Relaxed structures: Fm-3m SrO(100) on I-42d AgInSe2(101)

9 cells of SrO(100) on 3 of AgInSe2(101), with [01-2] along [1-3-1]; the film is strained by +4.0% and −1.6% in the plane and −0.4% along its normal. The learned potential PET-MAD placed the film on the substrate, for up to three pairs of terminations. DFT then relaxed up to 6 Å on each side of the interface, with the rest of the substrate held and the rest of the film rigid, and the same atoms of each slab alone.

The interface (30 Ag, 30 In, 63 O, 60 Se and 63 Sr atoms), relaxed in r2SCAN+rVV10:
246
Lattice="9.1924 6.639 0 -9.1924 6.639 0 0 0 57.6" pbc="T T F"
Se -5.031 7.857 6.894
Se 1.097 7.857 6.894
Se 7.225 7.857 6.894
Ag -3.186 6.378 7.599
Ag 2.943 6.378 7.599
Ag -0.121 13.017 7.599
Ag -0.314 2.544 8.321
Ag -3.378 9.183 8.321
Ag 2.75 9.183 8.321
Se -1.37 5.061 8.664
Se 4.758 5.061 8.664
Se 1.694 11.7 8.664
In -6.029 7.21 9.162
In 0.099 7.21 9.162
In 6.227 7.21 9.162
Se 1.633 2.544 9.989
Se -1.431 9.182 9.989
Se 4.698 9.182 9.989
In -3.044 4.623 10.625
In 3.084 4.623 10.625
In 0.02 11.262 10.625
Se -4.601 6.586 11.267
Se 1.527 6.586 11.267
Se 7.656 6.586 11.267
Ag 0 1.964 11.979
Ag -3.064 8.603 11.979
Ag 3.064 8.603 11.979
Se -1.565 3.978 12.658
Se 4.564 3.978 12.658
Se 1.5 10.616 12.658
Ag -6.128 5.991 13.338
Ag 0 5.991 13.338
Ag 6.128 5.991 13.338
Se 1.532 1.38 14.046
Se -1.532 8.019 14.046
Se 4.596 8.019 14.046
In -3.064 3.378 14.697
In 3.064 3.378 14.697
In 0 10.017 14.697
Se -4.564 5.392 15.376
Se 1.565 5.392 15.376
Se -1.5 12.031 15.376
In 0 0.766 16.056
In -3.064 7.405 16.056
In 3.064 7.405 16.056
Se -1.532 2.764 16.707
Se -4.596 9.403 16.707
Se 1.532 9.403 16.707
Ag -6.128 4.793 17.415
Ag 0 4.793 17.415
Ag 6.128 4.793 17.415
Se -7.693 6.806 18.095
Se -1.565 6.806 18.095
Se 4.564 6.806 18.095
Ag -6.128 8.819 18.774
Ag 0 8.819 18.774
Ag 6.128 8.819 18.774
Se -4.596 4.209 19.483
Se 1.532 4.209 19.483
Se -1.532 10.848 19.483
In -3.064 6.207 20.133
In 3.064 6.207 20.133
In 0 12.846 20.133
Se -1.5 1.581 20.813
Se -4.564 8.22 20.813
Se 1.565 8.22 20.813
In 0 3.594 21.492
In -3.064 10.233 21.492
In 3.064 10.233 21.492
Se -7.66 5.593 22.143
Se -1.532 5.593 22.143
Se 4.596 5.593 22.143
Ag -6.128 7.621 22.852
Ag 0 7.621 22.852
Ag 6.128 7.621 22.852
Se 1.5 2.995 23.531
Se -1.565 9.634 23.531
Se 4.564 9.634 23.531
Ag -3.064 5.009 24.211
Ag 3.064 5.009 24.211
Ag 0 11.648 24.211
Se -4.596 7.037 24.919
Se 1.532 7.037 24.919
Se 7.66 7.037 24.919
In 0 2.396 25.57
In -3.064 9.035 25.57
In 3.064 9.035 25.57
Se -1.5 4.41 26.249
Se 4.629 4.41 26.249
Se 1.565 11.049 26.249
In -6.128 6.423 26.929
In 0 6.423 26.929
In 6.128 6.423 26.929
Se 1.532 1.782 27.58
Se -1.532 8.421 27.58
Se 4.596 8.421 27.58
Ag -3.037 3.795 28.345
Ag 3.03 3.852 28.333
Ag -0.024 10.494 28.335
Se -4.572 5.884 28.91
Se 1.499 5.896 28.967
Se 7.662 5.904 28.967
Ag 0.148 1.228 29.786
Ag 3.54 7.507 29.847
Ag -2.783 7.668 29.809
Se 1.765 9.585 30.062
Se -4.368 9.802 30.152
Se -1.56 3.129 30.428
In -6.176 5.119 30.787
In -0.059 5.2 30.941
In 6.167 5.304 31.039
In -0.507 9.377 31.226
In 2.601 2.612 31.254
Se -7.644 7.002 31.861
Se -1.482 7.089 31.987
Se 4.731 7.135 32.104
In -3.014 2.711 32.596
Se 1.61 4.408 32.722
Se -4.773 4.549 32.797
Se -1.55 10.94 32.955
O -2.575 2.758 34.612
Sr -0.122 3.339 35.306
Sr -3.343 5.762 35.32
Sr -1.241 8.522 35.345
Sr 3.706 9.271 35.341
Sr 4.836 4.1 35.387
Sr 1.812 6.319 35.381
Sr 6.938 6.958 35.357
Sr -6.383 7.776 35.402
Sr 0.811 11.527 35.383
O 0.269 0.782 35.513
O -0.777 5.935 35.491
O 4.344 6.722 35.535
O -3.812 8.167 35.493
O 1.295 8.9 35.469
O 2.373 3.69 35.57
O -5.912 5.269 35.605
O -1.778 11.141 35.569
Sr 0.271 0.79 37.937
O -0.293 3.361 37.89
O 4.875 4.102 37.932
O -3.29 5.527 37.886
Sr -0.754 5.946 37.913
O 1.793 6.33 37.924
Sr 4.351 6.691 37.933
O 6.898 7.123 37.901
Sr -3.821 8.183 37.94
O -1.262 8.538 37.915
Sr 1.276 8.906 37.936
O 3.891 9.283 37.884
O 0.766 11.474 37.939
Sr -2.791 3.003 37.994
Sr 2.314 3.737 37.963
Sr -5.855 5.219 37.964
O -6.367 7.808 37.952
Sr -1.767 11.101 37.967
O 0.268 0.79 40.496
O -2.796 3.003 40.496
Sr -0.242 3.372 40.496
O 2.311 3.741 40.496
Sr 4.865 4.109 40.496
O -5.86 5.216 40.496
Sr -3.306 5.585 40.496
O -0.753 5.954 40.496
Sr 1.801 6.322 40.496
O 4.354 6.691 40.496
Sr 6.907 7.06 40.496
Sr -6.371 7.798 40.496
O -3.817 8.167 40.496
Sr -1.264 8.535 40.496
O 1.29 8.904 40.496
Sr 3.843 9.273 40.496
O -1.774 11.117 40.496
Sr 0.779 11.486 40.496
Sr 0.268 0.79 43.059
Sr -2.796 3.003 43.059
O -0.242 3.372 43.059
Sr 2.311 3.741 43.059
O 4.865 4.109 43.059
Sr -5.86 5.216 43.059
O -3.306 5.585 43.059
Sr -0.753 5.954 43.059
O 1.801 6.322 43.059
Sr 4.354 6.691 43.059
O 6.907 7.06 43.059
O -6.371 7.798 43.059
Sr -3.817 8.167 43.059
O -1.264 8.535 43.059
Sr 1.29 8.904 43.059
O 3.843 9.273 43.059
Sr -1.774 11.117 43.059
O 0.779 11.486 43.059
O 0.268 0.79 45.622
O -2.796 3.003 45.622
Sr -0.242 3.372 45.622
O 2.311 3.741 45.622
Sr 4.865 4.109 45.622
O -5.86 5.216 45.622
Sr -3.306 5.585 45.622
O -0.753 5.954 45.622
Sr 1.801 6.322 45.622
O 4.354 6.691 45.622
Sr 6.907 7.06 45.622
Sr -6.371 7.798 45.622
O -3.817 8.167 45.622
Sr -1.264 8.535 45.622
O 1.29 8.904 45.622
Sr 3.843 9.273 45.622
O -1.774 11.117 45.622
Sr 0.779 11.486 45.622
Sr 0.269 0.792 48.185
Sr -2.795 3.005 48.185
O -0.244 3.369 48.187
Sr 2.312 3.743 48.185
O 4.863 4.107 48.187
Sr -5.859 5.218 48.185
O -3.308 5.582 48.187
Sr -0.752 5.956 48.185
O 1.799 6.32 48.187
Sr 4.355 6.694 48.185
O 6.906 7.058 48.187
O -6.372 7.795 48.187
Sr -3.816 8.169 48.185
O -1.265 8.533 48.187
Sr 1.291 8.907 48.185
O 3.842 9.271 48.187
Sr -1.773 11.12 48.185
O 0.778 11.483 48.187
O 0.268 0.778 50.65
O -2.796 2.991 50.65
O 2.311 3.729 50.65
O -5.86 5.205 50.65
O -0.753 5.942 50.65
O 4.354 6.68 50.65
O -3.818 8.155 50.65
O 1.289 8.893 50.65
O -1.775 11.106 50.65
Sr -0.244 3.37 50.713
Sr 4.863 4.108 50.713
Sr -3.308 5.583 50.713
Sr 1.799 6.321 50.713
Sr 6.906 7.059 50.713
Sr -6.372 7.796 50.713
Sr -1.265 8.534 50.713
Sr 3.842 9.272 50.713
Sr 0.778 11.485 50.713

The strained slab of Fm-3m SrO(100) alone (63 O and 63 Sr atoms), relaxed in r2SCAN+rVV10:
126
Lattice="9.1924 6.639 0 -9.1924 6.639 0 0 0 28.8" pbc="T T F"
O 0.262 0.788 6.813
O -2.803 3.001 6.813
Sr -0.25 3.375 6.757
O 2.304 3.738 6.813
Sr 4.857 4.113 6.757
O -5.867 5.214 6.813
Sr -3.314 5.588 6.757
O -0.76 5.952 6.813
Sr 1.793 6.326 6.757
O 4.347 6.689 6.813
Sr 6.9 7.064 6.757
Sr -6.378 7.801 6.757
O -3.824 8.165 6.813
Sr -1.271 8.539 6.757
O 1.283 8.902 6.813
Sr 3.836 9.277 6.757
O -1.781 11.115 6.813
Sr 0.771 11.49 6.757
Sr 0.261 0.794 9.284
Sr -2.803 3.007 9.284
O -0.249 3.374 9.258
Sr 2.304 3.744 9.284
O 4.858 4.112 9.258
Sr -5.867 5.22 9.284
O -3.313 5.587 9.258
Sr -0.76 5.957 9.284
O 1.793 6.325 9.258
Sr 4.347 6.695 9.284
O 6.9 7.062 9.258
O -6.378 7.8 9.258
Sr -3.824 8.171 9.284
O -1.271 8.538 9.258
Sr 1.282 8.908 9.284
O 3.836 9.275 9.258
Sr -1.782 11.121 9.284
O 0.772 11.488 9.258
O 0.262 0.794 11.837
O -2.802 3.007 11.837
Sr -0.249 3.376 11.837
O 2.305 3.744 11.837
Sr 4.858 4.113 11.837
O -5.867 5.22 11.837
Sr -3.313 5.589 11.837
O -0.76 5.957 11.837
Sr 1.794 6.326 11.837
O 4.347 6.695 11.837
Sr 6.901 7.064 11.837
Sr -6.377 7.802 11.837
O -3.824 8.171 11.837
Sr -1.27 8.539 11.837
O 1.283 8.908 11.837
Sr 3.837 9.277 11.837
O -1.781 11.121 11.837
Sr 0.773 11.49 11.837
Sr 0.262 0.794 14.4
Sr -2.802 3.007 14.4
O -0.249 3.376 14.4
Sr 2.305 3.744 14.4
O 4.858 4.113 14.4
Sr -5.867 5.22 14.4
O -3.313 5.589 14.4
Sr -0.76 5.957 14.4
O 1.794 6.326 14.4
Sr 4.347 6.695 14.4
O 6.901 7.064 14.4
O -6.377 7.802 14.4
Sr -3.824 8.171 14.4
O -1.27 8.539 14.4
Sr 1.283 8.908 14.4
O 3.837 9.277 14.4
Sr -1.781 11.121 14.4
O 0.773 11.49 14.4
O 0.262 0.794 16.963
O -2.802 3.007 16.963
Sr -0.249 3.376 16.963
O 2.305 3.744 16.963
Sr 4.858 4.113 16.963
O -5.867 5.22 16.963
Sr -3.313 5.589 16.963
O -0.76 5.957 16.963
Sr 1.794 6.326 16.963
O 4.347 6.695 16.963
Sr 6.901 7.064 16.963
Sr -6.377 7.802 16.963
O -3.824 8.171 16.963
Sr -1.27 8.539 16.963
O 1.283 8.908 16.963
Sr 3.837 9.277 16.963
O -1.781 11.121 16.963
Sr 0.773 11.49 16.963
Sr 0.263 0.796 19.526
Sr -2.801 3.009 19.526
O -0.25 3.373 19.528
Sr 2.305 3.747 19.526
O 4.857 4.111 19.528
Sr -5.866 5.222 19.526
O -3.314 5.586 19.528
Sr -0.759 5.96 19.526
O 1.792 6.324 19.528
Sr 4.348 6.698 19.526
O 6.899 7.061 19.528
O -6.379 7.799 19.528
Sr -3.823 8.173 19.526
O -1.272 8.537 19.528
Sr 1.284 8.911 19.526
O 3.835 9.274 19.528
Sr -1.78 11.124 19.526
O 0.771 11.487 19.528
O 0.261 0.782 21.991
O -2.803 2.995 21.991
O 2.304 3.733 21.991
O -5.867 5.208 21.991
O -0.76 5.946 21.991
O 4.347 6.684 21.991
O -3.824 8.159 21.991
O 1.283 8.897 21.991
O -1.781 11.11 21.991
Sr -0.25 3.374 22.055
Sr 4.857 4.112 22.055
Sr -3.314 5.587 22.055
Sr 1.792 6.325 22.055
Sr 6.899 7.063 22.055
Sr -6.378 7.8 22.055
Sr -1.272 8.538 22.055
Sr 3.835 9.276 22.055
Sr 0.771 11.489 22.055

The interface (30 Ag, 30 In, 63 O, 60 Se and 63 Sr atoms), relaxed in r2SCAN+rVV10:
246
Lattice="9.1924 6.639 0 -9.1924 6.639 0 0 0 57.6" pbc="T T F"
Se -1.385 5.175 6.957
Se 4.744 5.175 6.957
Se 1.68 11.814 6.957
Se 1.494 2.68 7.869
Se -1.57 9.319 7.869
Se 4.558 9.319 7.869
In -6.527 7.086 8.245
In -0.399 7.086 8.245
In 5.729 7.086 8.245
In -3.083 4.545 8.769
In 3.045 4.545 8.769
In -0.019 11.184 8.769
Se -4.416 6.675 9.618
Se 1.713 6.675 9.618
Se 7.841 6.675 9.618
Ag 0.228 2.178 10.101
Ag -2.836 8.817 10.101
Ag 3.292 8.817 10.101
Se -1.597 3.963 10.853
Se 4.532 3.963 10.853
Se 1.468 10.602 10.853
Ag -6.144 5.971 11.496
Ag -0.015 5.971 11.496
Ag 6.113 5.971 11.496
Se 1.532 1.38 12.253
Se -1.532 8.019 12.253
Se 4.596 8.019 12.253
In -3.064 3.378 12.904
In 3.064 3.378 12.904
In 0 10.017 12.904
Se -4.564 5.392 13.583
Se 1.565 5.392 13.583
Se -1.5 12.031 13.583
In 0 0.766 14.263
In -3.064 7.405 14.263
In 3.064 7.405 14.263
Se -1.532 2.764 14.914
Se -4.596 9.403 14.914
Se 1.532 9.403 14.914
Ag -6.128 4.793 15.622
Ag 0 4.793 15.622
Ag 6.128 4.793 15.622
Se -7.693 6.806 16.302
Se -1.565 6.806 16.302
Se 4.564 6.806 16.302
Ag -6.128 8.819 16.981
Ag 0 8.819 16.981
Ag 6.128 8.819 16.981
Se -4.596 4.209 17.69
Se 1.532 4.209 17.69
Se -1.532 10.848 17.69
In -3.064 6.207 18.34
In 3.064 6.207 18.34
In 0 12.846 18.34
Se -1.5 1.581 19.02
Se -4.564 8.22 19.02
Se 1.565 8.22 19.02
In 0 3.594 19.699
In -3.064 10.233 19.699
In 3.064 10.233 19.699
Se -7.66 5.593 20.35
Se -1.532 5.593 20.35
Se 4.596 5.593 20.35
Ag -6.128 7.621 21.058
Ag 0 7.621 21.058
Ag 6.128 7.621 21.058
Se 1.5 2.995 21.738
Se -1.565 9.634 21.738
Se 4.564 9.634 21.738
Ag -3.064 5.009 22.418
Ag 3.064 5.009 22.418
Ag 0 11.648 22.418
Se -4.596 7.037 23.126
Se 1.532 7.037 23.126
Se 7.66 7.037 23.126
In 0 2.396 23.777
In -3.064 9.035 23.777
In 3.064 9.035 23.777
Se -1.5 4.41 24.456
Se 4.629 4.41 24.456
Se 1.565 11.049 24.456
In -6.128 6.423 25.136
In 0 6.423 25.136
In 6.128 6.423 25.136
Se 1.532 1.782 25.787
Se -1.532 8.421 25.787
Se 4.596 8.421 25.787
Ag -3.064 3.811 26.495
Ag 3.064 3.811 26.495
Ag 0 10.45 26.495
Se -4.629 5.824 27.175
Se 1.5 5.824 27.175
Se 7.628 5.824 27.175
Ag 0 1.198 27.854
Ag -3.064 7.837 27.854
Ag 3.064 7.837 27.854
Se -1.455 3.291 28.483
Se -4.551 9.905 28.49
Se 1.485 9.851 28.586
In -6.105 5.142 29.217
In 6.194 5.193 29.245
In 0.018 5.276 29.239
Se 4.821 7.326 29.741
Se -7.578 7.208 29.817
Se -1.487 7.289 29.903
In 3.129 2.603 30.476
In -2.872 2.716 30.558
In 0.052 9.274 30.691
Se -4.543 4.632 31.247
Se 1.597 4.621 31.213
Ag -0.337 0.31 31.42
Ag 2.999 6.937 31.409
Se -1.616 11.225 31.391
Ag -3.477 7.118 31.509
Se -1.881 1.869 32.731
Se 1.345 8.357 32.664
Se -5.129 8.617 32.738
Ag 0.114 3.649 33.071
Ag 5.569 4.181 33.067
Ag 3.726 9.615 33.064
O 5.34 4.636 35.249
Sr -0.236 6.548 35.246
Sr 0.727 1.23 35.349
Sr -2.385 3.571 35.327
O 0.209 3.887 35.285
Sr 2.782 4.214 35.287
Sr -5.44 5.816 35.265
Sr 4.833 7.194 35.279
O 4.257 9.773 35.258
Sr -1.268 11.634 35.321
O -2.832 6.079 35.416
Sr -3.297 8.572 35.382
Sr 1.646 9.487 35.447
O 2.317 6.736 35.467
O 7.398 7.484 35.531
O -0.847 9.056 35.507
O 1.239 12.004 35.452
O -5.953 8.27 35.566
O -2.351 3.526 37.841
Sr 0.218 3.889 37.85
O 2.779 4.243 37.841
O -5.391 5.684 37.843
O -0.285 6.44 37.836
O 4.814 7.201 37.833
O 0.716 1.32 37.877
Sr 5.33 4.619 37.855
Sr -2.838 6.084 37.876
Sr 2.271 6.811 37.872
Sr 7.36 7.571 37.898
Sr -5.914 8.311 37.919
O -3.357 8.69 37.881
Sr -0.816 9.042 37.923
O 1.759 9.427 37.907
Sr 4.289 9.788 37.867
O -1.329 11.609 37.87
Sr 1.24 12.021 37.907
Sr 0.727 1.298 40.436
Sr -2.337 3.511 40.436
O 0.216 3.88 40.436
Sr 2.77 4.249 40.436
O 5.323 4.618 40.436
Sr -5.401 5.724 40.436
O -2.848 6.093 40.436
Sr -0.294 6.462 40.436
O 2.259 6.831 40.436
Sr 4.812 7.199 40.436
O 7.366 7.568 40.436
O -5.912 8.306 40.436
Sr -3.359 8.675 40.436
O -0.805 9.043 40.436
Sr 1.748 9.412 40.436
O 4.302 9.781 40.436
Sr -1.316 11.625 40.436
O 1.238 11.994 40.436
O 0.727 1.298 42.998
O -2.337 3.511 42.998
Sr 0.216 3.88 42.998
O 2.77 4.249 42.998
Sr 5.323 4.618 42.998
O -5.401 5.724 42.998
Sr -2.848 6.093 42.998
O -0.294 6.462 42.998
Sr 2.259 6.831 42.998
O 4.812 7.199 42.998
Sr 7.366 7.568 42.998
Sr -5.912 8.306 42.998
O -3.359 8.675 42.998
Sr -0.805 9.043 42.998
O 1.748 9.412 42.998
Sr 4.302 9.781 42.998
O -1.316 11.625 42.998
Sr 1.238 11.994 42.998
Sr 0.727 1.298 45.561
Sr -2.337 3.511 45.561
O 0.216 3.88 45.561
Sr 2.77 4.249 45.561
O 5.323 4.618 45.561
Sr -5.401 5.724 45.561
O -2.848 6.093 45.561
Sr -0.294 6.462 45.561
O 2.259 6.831 45.561
Sr 4.812 7.199 45.561
O 7.366 7.568 45.561
O -5.912 8.306 45.561
Sr -3.359 8.675 45.561
O -0.805 9.043 45.561
Sr 1.748 9.412 45.561
O 4.302 9.781 45.561
Sr -1.316 11.625 45.561
O 1.238 11.994 45.561
O 0.726 1.296 48.127
O -2.338 3.509 48.127
Sr 0.217 3.882 48.124
O 2.769 4.246 48.127
Sr 5.324 4.62 48.124
O -5.403 5.721 48.127
Sr -2.847 6.095 48.124
O -0.296 6.459 48.127
Sr 2.26 6.833 48.124
O 4.811 7.197 48.127
Sr 7.367 7.571 48.124
Sr -5.911 8.308 48.124
O -3.36 8.672 48.127
Sr -0.804 9.046 48.124
O 1.747 9.41 48.127
Sr 4.303 9.784 48.124
O -1.317 11.623 48.127
Sr 1.239 11.997 48.124
O 0.216 3.869 50.589
O 5.323 4.606 50.589
O -2.848 6.081 50.589
O 2.259 6.819 50.589
O 7.366 7.557 50.589
O -5.912 8.294 50.589
O -0.805 9.032 50.589
O 4.301 9.77 50.589
O 1.237 11.983 50.589
Sr 0.726 1.297 50.653
Sr -2.339 3.51 50.653
Sr 2.768 4.247 50.653
Sr -5.403 5.723 50.653
Sr -0.296 6.46 50.653
Sr 4.811 7.198 50.653
Sr -3.36 8.673 50.653
Sr 1.747 9.411 50.653
Sr -1.317 11.624 50.653
